Relaxed surfaces of Cu7Al (Fm-3m)

Miller indices refer to the conventional cell with roughly a = 7.3 Å. A slab's termination, or an adsorbate's site, needn't be the most stable one. Unless it was free, the lattice is the bulk crystal's, which may come from another functional.

A (111) slab (3 Al and 21 Cu atoms), relaxed in r2SCAN with the first 8 atoms held:
24
Lattice="5.1067 0 0 -2.5533 4.4225 0 0 0 24.564" pbc="T T F"
Cu 0 1.474 11.24
Al 2.553 1.474 11.24
Cu -1.277 3.685 11.24
Cu 1.277 3.685 11.24
Cu 1.277 0.737 13.324
Cu 3.83 0.737 13.324
Cu 0 2.948 13.324
Cu 2.553 2.948 13.324
Al 0 2.948 6.968
Cu 1.276 0.737 7.109
Cu 3.831 0.737 7.109
Cu 2.553 2.949 7.109
Cu 0 0 9.171
Cu -1.271 2.214 9.157
Cu 1.271 2.214 9.157
Cu 0 4.416 9.157
Al 0 0 15.417
Cu -1.275 2.212 15.395
Cu 1.275 2.212 15.395
Cu 0 4.421 15.395
Cu 2.553 1.474 17.44
Cu 0 1.478 17.456
Cu -1.273 3.683 17.456
Cu 1.273 3.683 17.456

A (100) slab (3 Al and 21 Cu atoms), relaxed in r2SCAN with the first 8 atoms held:
24
Lattice="5.1067 0 0 0 5.1067 0 0 0 23.1674" pbc="T T F"
Cu 1.277 1.277 10.681
Cu 3.83 1.277 10.681
Cu 1.277 3.83 10.681
Cu 3.83 3.83 10.681
Al 0 0 12.486
Cu 2.553 0 12.486
Cu 0 2.553 12.486
Cu 2.553 2.553 12.486
Cu 1.27 1.27 7.141
Cu 3.837 1.27 7.141
Cu 1.27 3.837 7.141
Cu 3.837 3.837 7.141
Cu 0 0 8.876
Cu 2.553 0 8.875
Cu 0 2.553 8.875
Al 2.553 2.553 8.86
Cu 1.279 1.279 14.295
Cu 3.828 1.279 14.295
Cu 1.279 3.828 14.295
Cu 3.828 3.828 14.295
Cu 0 0 16.049
Cu 2.553 0 16.033
Cu 0 2.553 16.033
Al 2.553 2.553 16.126

A (211) slab (7 Al and 49 Cu atoms), relaxed in r2SCAN with the first 20 atoms held:
56
Lattice="5.1067 0 0 0 12.5088 0 0 0 24.4592" pbc="T T F"
Cu 1.277 2.085 10.755
Cu 3.83 2.085 10.755
Cu 1.277 8.339 10.755
Cu 3.83 8.339 10.755
Cu 0 0 11.493
Cu 2.553 0 11.493
Cu 0 6.254 11.493
Al 2.553 6.254 11.493
Cu 1.277 4.17 12.23
Cu 3.83 4.17 12.23
Cu 1.277 10.424 12.23
Cu 3.83 10.424 12.23
Al 0 2.085 12.967
Cu 2.553 2.085 12.967
Cu 0 8.339 12.967
Cu 2.553 8.339 12.967
Cu 1.277 0 13.704
Cu 3.83 0 13.704
Cu 1.277 6.254 13.704
Cu 3.83 6.254 13.704
Cu 2.553 12.343 7.232
Cu 0 12.386 7.249
Cu 1.271 10.341 7.859
Cu 3.836 10.341 7.859
Cu 1.27 4.155 7.96
Cu 3.837 4.155 7.96
Al 2.553 2.077 8.386
Cu 0 2.075 8.497
Cu 0 8.316 8.577
Cu 2.553 8.329 8.581
Cu 1.281 0.033 9.316
Cu 3.826 0.033 9.316
Cu 1.274 6.27 9.252
Cu 3.833 6.27 9.252
Cu 0 4.192 10.048
Cu 2.553 4.18 10.048
Al 0 10.426 10.02
Cu 2.553 10.433 10.043
Cu 0 4.175 14.43
Cu 2.553 4.154 14.427
Cu 0 10.409 14.413
Al 2.553 10.408 14.425
Cu 1.274 2.063 15.148
Cu 3.833 2.063 15.148
Cu 1.275 8.316 15.219
Cu 3.832 8.316 15.219
Cu 2.553 6.249 15.885
Cu 0 0.017 15.965
Cu 2.553 0.04 15.973
Al 0 6.302 16.009
Cu 1.281 10.471 16.506
Cu 3.826 10.471 16.506
Cu 1.276 4.221 16.604
Cu 3.831 4.221 16.604
Cu 0 2.194 17.245
Al 2.553 2.198 17.327

A (221) slab (9 Al and 63 Cu atoms), relaxed in r2SCAN with the first 32 atoms held:
72
Lattice="5.1067 0 0 0 15.3201 0 0 0 24.3711" pbc="T T F"
Al 0 3.404 10.079
Cu 2.553 3.404 10.079
Cu 0 11.065 10.079
Cu 2.553 11.065 10.079
Cu 1.277 5.532 10.681
Cu 3.83 5.532 10.681
Cu 1.277 13.192 10.681
Cu 3.83 13.192 10.681
Cu 0 0 11.283
Cu 2.553 0 11.283
Cu 0 7.66 11.283
Al 2.553 7.66 11.283
Cu 1.277 2.128 11.885
Cu 3.83 2.128 11.885
Cu 1.277 9.788 11.885
Cu 3.83 9.788 11.885
Cu 0 4.256 12.486
Cu 2.553 4.256 12.486
Al 0 11.916 12.486
Cu 2.553 11.916 12.486
Cu 1.277 6.383 13.088
Cu 3.83 6.383 13.088
Cu 1.277 14.043 13.088
Cu 3.83 14.043 13.088
Cu 0 0.851 13.69
Al 2.553 0.851 13.69
Cu 0 8.511 13.69
Cu 2.553 8.511 13.69
Cu 1.277 2.979 14.292
Cu 3.83 2.979 14.292
Cu 1.277 10.639 14.292
Cu 3.83 10.639 14.292
Cu 1.271 0.541 7.21
Cu 3.836 0.541 7.21
Cu 1.274 8.12 7.22
Cu 3.833 8.12 7.22
Al 0 10.236 7.561
Cu 0 2.605 7.717
Cu 2.553 2.596 7.721
Cu 2.553 10.205 7.712
Cu 1.279 4.691 8.284
Cu 3.828 4.691 8.284
Cu 1.267 12.29 8.28
Cu 3.84 12.29 8.28
Cu 0 6.764 8.847
Cu 2.553 6.768 8.848
Cu 0 14.411 8.819
Al 2.553 14.396 8.776
Cu 1.277 1.258 9.523
Cu 3.83 1.258 9.523
Cu 1.269 8.934 9.518
Cu 3.838 8.934 9.518
Cu 2.553 5.118 14.843
Cu 0 12.778 14.846
Cu 2.553 12.785 14.846
Al 0 5.126 14.87
Cu 1.279 7.292 15.533
Cu 3.828 7.292 15.533
Cu 1.268 14.937 15.543
Cu 3.838 14.937 15.543
Cu 0 1.717 16.093
Cu 2.553 1.707 16.085
Cu 0 9.39 16.091
Al 2.553 9.349 16.216
Cu 1.278 3.81 16.657
Cu 3.828 3.81 16.657
Cu 1.28 11.488 16.654
Cu 3.827 11.488 16.654
Cu 2.553 5.887 17.137
Cu 0 5.899 17.16
Al 0 13.572 17.241
Cu 2.553 13.569 17.166

A (311) slab (5 Al and 35 Cu atoms), relaxed in r2SCAN with the first 16 atoms held:
40
Lattice="5.1067 0 0 -2.5533 8.4685 0 0 0 23.9388" pbc="T T F"
Cu 0 0.77 10.336
Cu 2.553 0.77 10.336
Cu -1.277 5.004 10.336
Cu 1.277 5.004 10.336
Al 0 3.079 11.425
Cu 2.553 3.079 11.425
Cu -1.277 7.314 11.425
Cu 1.277 7.314 11.425
Cu 1.277 1.155 12.514
Cu 3.83 1.155 12.514
Cu 0 5.389 12.514
Cu 2.553 5.389 12.514
Cu 1.277 3.464 13.603
Cu 3.83 3.464 13.603
Al 0 7.699 13.603
Cu 2.553 7.699 13.603
Al 2.553 2.28 7.125
Cu 0 2.28 7.204
Cu -1.279 6.516 7.215
Cu 1.279 6.516 7.215
Cu 1.281 0.372 8.116
Cu 3.826 0.372 8.116
Cu 0 4.601 8.115
Cu 2.553 4.582 8.117
Cu 1.277 2.711 9.27
Cu 3.83 2.711 9.27
Cu 0 6.945 9.273
Al 2.553 6.943 9.264
Cu 0 1.522 14.666
Cu 2.553 1.537 14.658
Cu -1.279 5.747 14.671
Cu 1.279 5.747 14.671
Cu 0 3.855 15.814
Cu -1.275 8.111 15.795
Cu 1.275 8.111 15.795
Al 2.553 3.88 15.925
Cu 1.27 1.919 16.725
Cu 3.837 1.919 16.725
Cu 0 6.185 16.71
Cu 2.553 6.243 16.719
